Relaxed surfaces of OSiGe3 (P3)

Miller indices refer to the conventional cell with roughly a = 6.9 Å, c = 20.9 Å. A slab's termination, or an adsorbate's site, needn't be the most stable one. Unless it was free, the lattice is the bulk crystal's, which may come from another functional.

A (0001) slab (27 Ge, 9 O and 9 Si atoms), relaxed in r2SCAN with the first 21 atoms held:
45
Lattice="6.9642 0 0 -3.4821 6.0312 0 0 0 32.5326" pbc="T T F"
Ge 0 0 13.315
Ge 0 4.021 13.379
Ge 3.482 2.01 13.519
Ge 1.12 1.943 14.223
Ge -2.359 4.089 14.223
Ge 1.239 6.03 14.223
Si 0.657 2.439 16.5
Si -1.698 4.243 16.5
Si 1.041 5.381 16.5
O -0.931 2.8 16.564
O 1.522 3.825 16.564
O -0.591 5.437 16.564
O 5.121 0.003 17.859
O 0.924 1.594 17.859
O 4.401 4.434 17.859
O 2.892 0.593 19.162
Si 4.526 0.651 19.222
Si 1.783 1.786 19.222
O 5.005 2.208 19.162
O 2.549 3.23 19.162
Si 4.137 3.594 19.222
Ge -1.155 2.009 7.04
Ge 2.32 4.027 7.04
Ge -1.165 6.027 7.04
Si 4.638 0.004 7.681
Si 1.167 2.013 7.681
Si 4.642 4.015 7.681
Ge 4.629 0.011 10.108
Ge 1.177 2.017 10.108
Ge 4.64 4.003 10.108
Ge 0 0 10.864
Ge 0 4.021 10.911
Ge 3.482 2.01 11.001
Ge 4.726 0.003 21.506
Ge 1.122 1.937 21.506
Ge 4.599 4.091 21.506
Ge 0 4.021 22.138
Ge 0 0 22.438
Ge 3.482 2.01 22.358
Ge 0 4.021 24.62
Ge 3.482 2.01 24.838
Ge 0 0 24.912
Ge -1.144 2.063 25.527
Ge 2.268 4.009 25.527
Ge -1.124 5.99 25.527

A (0001) slab (27 Ge, 9 O and 9 Si atoms), relaxed in r2SCAN with the first 21 atoms held:
45
Lattice="6.9642 0 0 -3.4821 6.0312 0 0 0 32.7097" pbc="T T F"
Ge 4.631 0.013 13.464
Ge 1.178 2.014 13.464
Ge 4.638 4.004 13.464
Ge 0 0 14.228
Ge 0 4.021 14.271
Ge 3.482 2.01 14.36
Ge 0 0 16.666
Ge 0 4.021 16.731
Ge 3.482 2.01 16.871
Ge 1.12 1.943 17.574
Ge -2.359 4.089 17.574
Ge 1.239 6.03 17.574
Si 0.657 2.439 19.852
O -0.931 2.8 19.915
O 1.522 3.825 19.915
Si -1.698 4.243 19.852
O -0.591 5.437 19.915
Si 1.041 5.381 19.852
O 5.121 0.003 21.211
O 0.924 1.594 21.211
O 4.401 4.434 21.211
Ge 0 0 6.517
Ge 3.482 2.01 7.371
Ge 0 4.021 7.465
Ge 2.163 0.006 7.793
Ge 5.877 1.87 7.793
Ge 2.406 4.155 7.793
Ge -1.153 2.008 10.305
Ge 2.32 4.028 10.305
Ge -1.167 6.026 10.305
Si 4.628 0.008 11.06
Si 1.175 2.02 11.06
Si 4.644 4.004 11.06
O 2.911 0.584 22.478
O 5.003 2.229 22.478
O 2.532 3.218 22.478
Si 4.54 0.671 22.575
Si 1.794 1.764 22.575
Si 4.113 3.596 22.575
Ge 0 4.021 24.822
Ge 4.872 0.01 24.856
Ge 1.055 1.808 24.856
Ge 4.52 4.214 24.856
Ge 3.482 2.01 25.594
Ge 0 0 26.237

A (01-11) slab (54 Ge, 18 O and 18 Si atoms), relaxed in r2SCAN with the first 34 atoms held:
90
Lattice="6.9642 0 0 -3.4821 21.94 0 0 0 25.3788" pbc="T T F"
Ge 3.482 6.026 10.641
Si 4.636 12.733 10.822
Si 1.044 2.783 10.89
Ge 1.239 5.154 10.887
O 6.374 2.742 10.963
Ge 2.311 11.997 11.022
Ge 1.12 19.561 11.022
Ge 3.482 18.866 11.151
Ge 2.303 9.631 11.705
Ge 3.482 16.453 11.841
O 1.639 1.651 11.888
Ge 0 8.775 11.945
Ge 1.178 15.59 12.084
Ge 0 6.381 12.63
Si 1.171 13.284 12.749
O 6.373 0.57 12.818
Ge 4.601 5.689 12.758
Si 1.041 0.524 12.89
Ge -1.154 12.548 12.949
Ge -2.243 20.096 12.892
Ge 0 19.222 13.14
O 4.401 2.091 13.427
Ge -1.155 10.178 13.617
Ge 0 16.878 13.811
Si 4.137 3.632 13.86
Ge 3.482 9.416 13.853
Si 5.266 0.837 13.984
Ge -2.334 16.14 14.008
O 2.549 3.675 14.226
O 1.522 1.013 14.369
Ge 3.482 7.068 14.524
Si 4.639 13.834 14.671
Ge 1.124 6.279 14.822
Ge 1.123 20.629 14.758
Ge 1.015 17.684 6.842
O -0.561 20.629 6.913
Ge 1.863 4.236 7.146
Si 4.373 12.501 7.242
Si 0.908 20.012 7.298
O 1.111 0.514 7.507
Ge 2.576 8.508 7.519
Ge 3.339 17.185 7.599
Ge 2.633 11.01 7.83
Si 0.878 2.083 8.006
Ge 0.964 14.541 7.95
Ge 3.461 14.763 8.104
Si -1.665 21.101 8.054
O 6.234 2.116 8.344
O 1.56 21.079 8.358
Ge 0.384 7.798 8.48
Ge -0.014 5.372 8.614
Ge 4.353 4.538 8.857
Ge -2.381 18.906 8.892
Si 1.042 12.353 8.95
Ge -1.229 11.551 9.08
Ge -0.004 18.134 9.269
O -0.842 21.491 9.412
O 1.617 2.263 9.463
Si 5.358 2.494 9.683
Ge -1.215 9.152 9.747
Si 0.754 21.545 9.744
Ge 3.417 8.34 9.918
Ge 0.046 15.754 9.907
O 4.573 1.127 10.119
Ge -2.29 15.053 10.231
Ge 2.347 13.139 14.845
O 4.943 4.126 15.228
Ge 3.583 19.846 15.181
O 6.051 1.367 15.316
Ge 2.3 10.827 15.539
Si 1.786 4.135 15.608
Si 0.673 1.308 15.749
Ge 3.674 17.433 15.812
Ge -0.058 10.133 15.873
Ge 1.306 16.774 15.978
Si 4.273 5.331 16.137
Si 0.846 14.495 16.077
O 1.024 2.847 16.222
Ge -0.634 20.287 16.483
O 2.897 4.643 16.713
Ge 0.75 7.933 16.708
Ge -1.314 13.961 16.868
Ge -0.544 17.887 17.081
Ge -2.716 21.309 17.225
O 5.264 5.791 17.313
Ge 3.87 10.362 17.319
Ge 5.366 7.537 17.797
Ge -0.971 11.529 17.845
Ge -2.258 16.311 17.891
Ge 2.97 8.352 18.292

A (10-10) slab (54 Ge, 18 O and 18 Si atoms), relaxed in r2SCAN with the first 33 atoms held:
90
Lattice="6.9642 0 0 0 21.0947 0 0 0 25.382" pbc="T T F"
Ge 4.606 3.637 10.446
Ge 4.603 17.452 10.444
Si 5.266 1.357 10.601
O 4.406 21.089 10.793
Si 1.044 1.357 11.736
O 6.374 1.297 11.794
Ge 1.239 3.637 12.385
Ge 3.482 4.543 12.387
Ge 3.482 6.963 12.387
Ge 5.816 7.717 12.401
Ge 5.807 10.179 12.397
Si 1.157 10.942 12.377
Ge 1.149 13.342 12.374
Ge 3.482 14.106 12.387
Ge 3.482 16.544 12.387
Ge 1.239 17.452 12.388
O 1.639 21.089 12.384
Si 1.041 19.73 13.038
O 6.373 19.793 12.981
O 4.401 21.089 13.985
Si 5.266 19.73 14.176
Ge 4.601 3.637 14.331
Ge 4.605 17.452 14.329
Ge 0 4.337 14.398
Ge 0 6.828 14.398
Ge 2.303 7.717 14.402
Ge 2.311 10.179 14.396
Si 4.636 10.942 14.406
Ge 4.638 13.342 14.415
Ge 0 14.148 14.398
Ge 0 16.608 14.398
O 1.522 19.793 14.594
Si 4.137 1.357 14.825
O 2.968 19.721 6.902
Si 4.62 19.734 6.869
O 1.041 0.088 7.896
Ge 0.803 17.521 7.934
Ge 0.867 3.706 7.961
Ge 3.248 6.915 8.128
Ge 0.781 13.307 8.054
Si 1.807 19.749 8.079
Ge 5.592 10.205 8.23
O 4.994 19.833 8.483
Si 0.692 1.423 8.779
Ge 2.997 4.538 8.815
Ge 5.374 7.857 8.913
Ge 2.842 16.571 8.919
Si 0.724 11.097 8.96
Ge 2.864 14.142 8.988
O 6.064 1.269 9.176
O 2.556 19.797 9.54
Si 4.141 19.757 9.888
O 1.539 1.332 10.188
Ge 0.052 4.454 10.299
Ge 2.345 7.728 10.336
Ge 0.032 14.25 10.323
Ge 0.066 16.775 10.28
Ge 0.034 6.872 10.398
Ge 2.362 10.175 10.407
Si 4.677 10.923 10.379
Ge 4.673 13.312 10.394
O 2.551 1.31 15.207
O 6.031 19.77 15.615
Si 0.656 19.719 15.975
O 5.009 1.195 16.203
Ge 3.542 6.842 16.415
Ge 5.853 7.723 16.423
Ge 5.867 10.189 16.359
Si 1.185 11.03 16.415
Ge 3.503 14.299 16.449
Ge 1.197 3.61 16.542
Ge 3.63 4.398 16.543
Ge 1.127 13.463 16.465
Ge 3.619 16.856 16.525
Ge 1.053 17.461 16.556
Si 1.83 1.304 16.677
O 0.899 21.08 16.829
O 2.949 1.087 17.839
Si 4.601 1.079 17.784
Si 4.247 11.146 17.804
Ge 1.939 7.909 17.874
Ge 6.253 14.436 17.882
Ge 6.636 4.723 18.029
Ge 6.06 16.952 18.024
O 5.075 20.701 18.356
Ge 2.15 10.263 18.523
Ge 4.739 3.39 18.66
Ge 6.733 7.088 18.708
Ge 4.24 13.358 18.702
Ge 4.436 19.021 18.673

A (10-11) slab (54 Ge, 18 O and 18 Si atoms), relaxed in r2SCAN with the first 34 atoms held:
90
Lattice="6.9642 0 0 3.4821 21.94 0 0 0 25.3464" pbc="T T F"
Ge 8.113 11.173 10.636
Ge 6.964 4.354 10.791
Ge 3.482 11.905 10.858
Ge 2.303 5.208 11.039
O 8.487 20.478 11.013
O 4.406 19.056 11.245
Si 5.266 20.42 11.435
Ge 3.482 14.249 11.529
Ge 2.311 7.577 11.71
Ge 8.203 15.121 11.779
Ge 1.124 0.715 11.913
Si 4.636 8.308 11.93
Ge 3.482 1.542 12.077
Si 8.008 20.108 12.526
Ge 4.638 10.612 12.598
O 6.374 20.034 12.566
Ge 3.482 3.89 12.749
Ge 6.964 11.393 12.803
O 8.604 18.619 12.775
Ge 5.809 4.661 12.951
Si 8.006 17.133 13.03
O 6.373 17.209 12.993
Ge 6.964 13.758 13.479
Ge 5.81 7.026 13.637
Ge 4.605 14.588 13.645
Ge 4.721 0.182 13.777
Si 8.135 7.757 13.856
Ge 6.964 1.052 14.028
Si 5.266 16.82 14.124
O 4.401 18.179 14.314
Ge 8.142 10.065 14.51
O 8.487 16.766 14.543
Ge 6.964 3.378 14.694
Ge 3.482 10.926 14.761
O 5.553 18.852 6.021
Ge 7.17 4.843 7.031
O 9.916 18.789 7.085
Si 4.555 18.744 7.151
Ge 2.471 12.785 7.5
Ge 7.691 16.404 7.48
Ge 0.855 2.329 7.658
Ge 2.122 8.844 7.688
Ge 1.925 6.359 7.797
Ge 2.696 15.114 8.224
Si 8.726 18.485 8.215
O 8.008 19.951 8.434
Ge 3.007 2.727 8.637
Si 4.288 9.386 8.622
Ge 4.625 11.735 8.608
O 4.971 18.518 8.694
Ge 3.624 5.039 8.9
Ge 7.155 12.652 8.897
Ge 5.983 5.734 9.049
Ge 6.97 15.066 9.577
O 9.489 18.198 9.649
Si 7.639 20.916 9.679
Ge 4.593 1.312 9.822
Ge 5.886 8.077 9.812
Ge 4.549 15.687 9.873
Si 8.166 8.882 9.976
Si 4.095 18.033 10.011
O 6.057 20.712 10.024
Ge 6.997 2.01 10.051
Ge 2.323 4.108 14.91
Ge 2.447 6.453 15.515
Ge 3.517 13.312 15.488
O 6.054 16.552 15.543
Si 4.154 19.214 15.554
Ge 4.459 21.609 15.736
Si 4.747 7.162 15.796
Ge 8.063 13.999 15.77
Ge 3.36 0.289 15.905
Si 7.638 16.358 15.881
O 9.527 19.032 15.861
Ge 3.842 2.673 16.142
Ge 4.341 9.418 16.575
Ge 6.876 10.116 16.714
O 4.991 18.74 16.89
Ge 6.021 3.223 17.01
Ge 6.589 12.561 17.053
O 7.94 17.416 17.108
Si 7.885 7.175 17.182
Si 8.828 18.77 17.314
Ge 4.824 14.123 17.445
Ge 8.471 21.201 17.381
Ge 5.837 5.932 17.695
Ge 6.907 0.745 17.89
Ge 1.902 9.175 18.117
Si 4.639 18.289 18.445
O 2.979 18.426 18.462

A (11-20) slab (81 Ge, 27 O and 27 Si atoms), relaxed in r2SCAN with the first 50 atoms held:
135
Lattice="12.0624 0 0 0 21.0947 0 0 0 24.2023" pbc="T T F"
O 8.24 1.297 10.171
O 3.825 19.793 10.171
O 6.034 21.089 10.288
Si 1.786 1.357 10.432
Si 10.274 19.73 10.432
Ge 4.017 7.717 10.952
Ge 8.059 7.717 10.976
Ge 12.049 7.717 10.982
Ge 4.022 10.179 10.96
Ge 8.05 10.179 10.977
Ge 12.052 10.179 10.974
O 3.23 1.297 11.198
O 8.832 19.793 11.2
O 0.593 1.297 11.541
O 11.468 19.793 11.539
Ge 10.052 4.337 12.131
Ge 2.01 4.477 12.131
Ge 6.031 4.543 12.131
Ge 10.052 6.828 12.131
Ge 2.01 6.92 12.131
Ge 6.031 6.963 12.131
Ge 6.031 14.106 12.131
Ge 10.052 14.148 12.131
Ge 2.01 14.238 12.131
Ge 6.031 16.544 12.131
Ge 10.052 16.608 12.131
Ge 2.01 16.748 12.131
Si 3.594 1.357 12.786
Si 8.47 19.73 12.788
O 4.434 21.089 13.05
O 7.626 21.089 13.055
Si 0.651 1.357 13.174
Si 11.412 19.73 13.172
Ge 4.087 3.637 13.25
Ge 7.973 3.637 13.255
Si 0.01 10.942 13.288
Si 4.012 10.942 13.285
Si 8.04 10.942 13.302
Ge 0.013 13.342 13.279
Ge 4.004 13.342 13.286
Ge 8.046 13.342 13.309
Ge 4.089 17.452 13.253
Ge 7.974 17.452 13.251
Ge 0.003 3.637 13.37
Ge 12.061 17.452 13.37
O 2.208 1.297 13.653
O 9.856 19.793 13.653
O 0.003 21.089 13.77
Si 7.817 1.357 13.914
Si 4.243 19.73 13.915
Si 7.83 1.76 6.849
Si 4.238 19.106 6.953
Ge 5.168 10.343 7.436
Ge 2.391 10.298 7.488
Ge 10.78 10.413 7.472
O 9.24 1.391 7.673
O 2.821 19.65 7.669
O 6.694 1.273 7.996
Ge 5.916 8.119 8.041
Ge 10.064 8.174 8.041
O 5.364 19.771 8.002
Ge 1.992 8.031 8.146
Ge 11.987 4.346 8.159
Ge 8.092 4.377 8.317
Ge 0.012 13.988 8.314
Ge 3.996 6.72 8.636
Ge 8.006 6.88 8.622
Ge 4.041 16.685 8.626
Ge 8.007 16.749 8.562
Ge 12.008 6.793 8.661
Ge 3.992 14.4 9.142
Ge 12.04 16.251 9.089
Ge 3.979 4.344 9.204
Si 9.612 1.378 9.266
Ge 8.071 14.475 9.252
Si 2.462 19.742 9.258
O 1.642 0.035 9.492
O 10.425 21.066 9.512
Si 6.71 1.321 9.628
Si 5.371 19.749 9.642
Ge 1.714 3.631 9.706
Ge 10.155 3.691 9.701
Si 6.003 10.835 9.744
Ge 10.073 17.46 9.733
Si 2.023 10.901 9.838
Si 10.064 10.905 9.792
Ge 6.035 13.25 9.774
Ge 1.91 13.327 9.798
Ge 10.159 13.327 9.767
Ge 1.944 17.461 9.76
Ge 6.203 3.646 9.856
Ge 6.052 17.469 9.906
Ge 2.04 10.082 14.423
Ge 10.04 10.111 14.406
Ge 1.963 7.551 14.512
Ge 10.326 7.62 14.513
Ge 6.017 10.126 14.458
O 9.285 1.163 14.639
Ge 6.052 7.596 14.562
O 2.773 19.926 14.636
O 6.669 1.308 15.058
O 5.386 19.792 15.06
Ge 4 6.26 15.209
Ge 8.234 6.6 15.194
Ge 4.105 14.226 15.637
Ge 11.963 14.314 15.613
Ge 7.925 14.649 15.622
Ge 4.031 16.732 15.689
Ge 7.94 17.182 15.702
Ge 4.168 3.838 15.819
Ge 0.479 4.266 15.772
Ge 8.101 4.252 15.776
Ge 11.636 16.837 15.76
Ge 0.138 6.835 16.078
Si 7.019 11.581 16.088
Ge 1.968 13.08 16.125
Si 9.673 0.848 16.208
Ge 10.414 3.205 16.186
Ge 9.825 13.246 16.155
Ge 1.75 17.827 16.164
Si 2.381 20.228 16.204
O 1.726 0.593 16.412
O 10.26 20.45 16.427
Si 9.276 11.022 16.558
Si 6.764 1.346 16.71
Si 1.596 10.861 16.669
Si 5.292 19.752 16.71
Ge 2.068 2.377 16.987
Ge 6.11 13.575 17.046
Ge 9.922 18.702 17.042
O 8.34 1.056 17.119
O 3.715 20.053 17.117
O 6.026 0.004 17.273
Ge 6.198 3.635 17.337
Ge 5.912 17.455 17.268

A (01-12) slab (54 Ge, 18 O and 18 Si atoms), relaxed in r2SCAN with the first 37 atoms held:
90
Lattice="6.9642 0 0 0 24.3 0 0 0 25.1915" pbc="T T F"
Si 1.171 14.489 10.654
O 2.551 0.474 10.809
Ge 1.239 6.15 10.786
Ge 0 18.233 10.827
Ge 0 9.919 10.95
Ge 1.123 22.102 10.852
Ge 5.81 13.822 11.024
Si 4.139 0.598 11.154
O 4.406 2.197 11.212
Ge 4.631 17.563 11.195
Ge 3.482 21.403 11.33
Si 1.044 3.848 11.355
O 6.374 3.825 11.435
Ge 0 7.757 12.186
Ge 5.809 11.68 12.238
Si 4.639 15.482 12.389
Ge 4.601 7.116 12.475
O 1.639 2.987 12.594
Ge 3.482 10.997 12.649
Ge 3.482 19.268 12.551
Ge 4.603 23.167 12.715
Ge 2.325 14.829 12.785
Ge 1.156 18.576 12.966
Ge 0 22.523 13.006
Si 1.041 2.132 13.836
O 6.373 2.159 13.755
Ge 3.482 8.877 13.861
O 4.401 3.782 13.983
Si 4.137 5.382 14.036
Ge 2.334 12.694 14.01
Si 1.154 16.489 14.15
Ge 1.124 8.182 14.338
Ge 0 20.344 14.252
O 2.549 5.51 14.381
Ge 0 12.032 14.373
Ge 1.239 24.132 14.403
Ge 5.793 15.821 14.52
Ge 3.428 5.483 6.757
Ge 2.514 7.998 7.1
Ge 1.418 4.396 7.587
Ge 5.494 15.788 7.894
Ge 0.318 8.252 8.036
O 2.879 23.424 8.528
Ge 6.802 5.952 8.647
O 0.963 0.826 8.671
Ge 5.849 10.16 8.665
Si 0.667 2.427 8.786
Ge 4.467 20.597 8.967
Si 4.351 22.934 9.029
O 6.046 2.521 9.144
Ge 4.427 5.171 9.092
Ge 3.559 9.066 9.097
Ge 2.196 12.895 9.127
Ge 3.505 16.716 9.124
Si 4.282 14.154 9.226
Ge 0.871 16.455 9.322
Si 1.76 24.032 9.576
Ge 6.728 20.406 9.84
O 4.967 24.194 9.87
O 1.533 2.996 10.05
Si 5.256 3.3 10.359
Ge 3.481 6.981 10.362
Ge 2.316 10.75 10.458
Ge 4.634 19.613 14.688
Si 5.265 2.691 14.826
Ge 3.45 23.264 14.867
O 1.513 2.98 15.142
O 4.929 6.156 15.293
Ge 5.344 13.602 15.353
Si 1.74 6.26 15.603
Ge 0.41 10.084 15.794
Si 4.633 17.459 15.773
O 6.029 3.498 16.032
Si 4.228 7.486 15.957
Ge 4.491 0.805 16.058
Ge 2.552 16.262 16.208
Ge 4.95 10.06 16.303
Ge 3.746 21.261 16.292
Si 0.647 3.559 16.405
Ge 3.133 13.366 16.386
O 1.003 5.139 16.541
Ge 1.185 20.469 16.48
Ge 6.759 24.068 16.524
O 2.833 6.958 16.606
Si 1.031 18.026 16.73
O 5.065 8.321 17.024
Ge 1.301 1.522 17.58
Ge 6.221 21.816 17.744
Ge 5.892 17.994 17.773
Ge 3.615 1.717 18.216
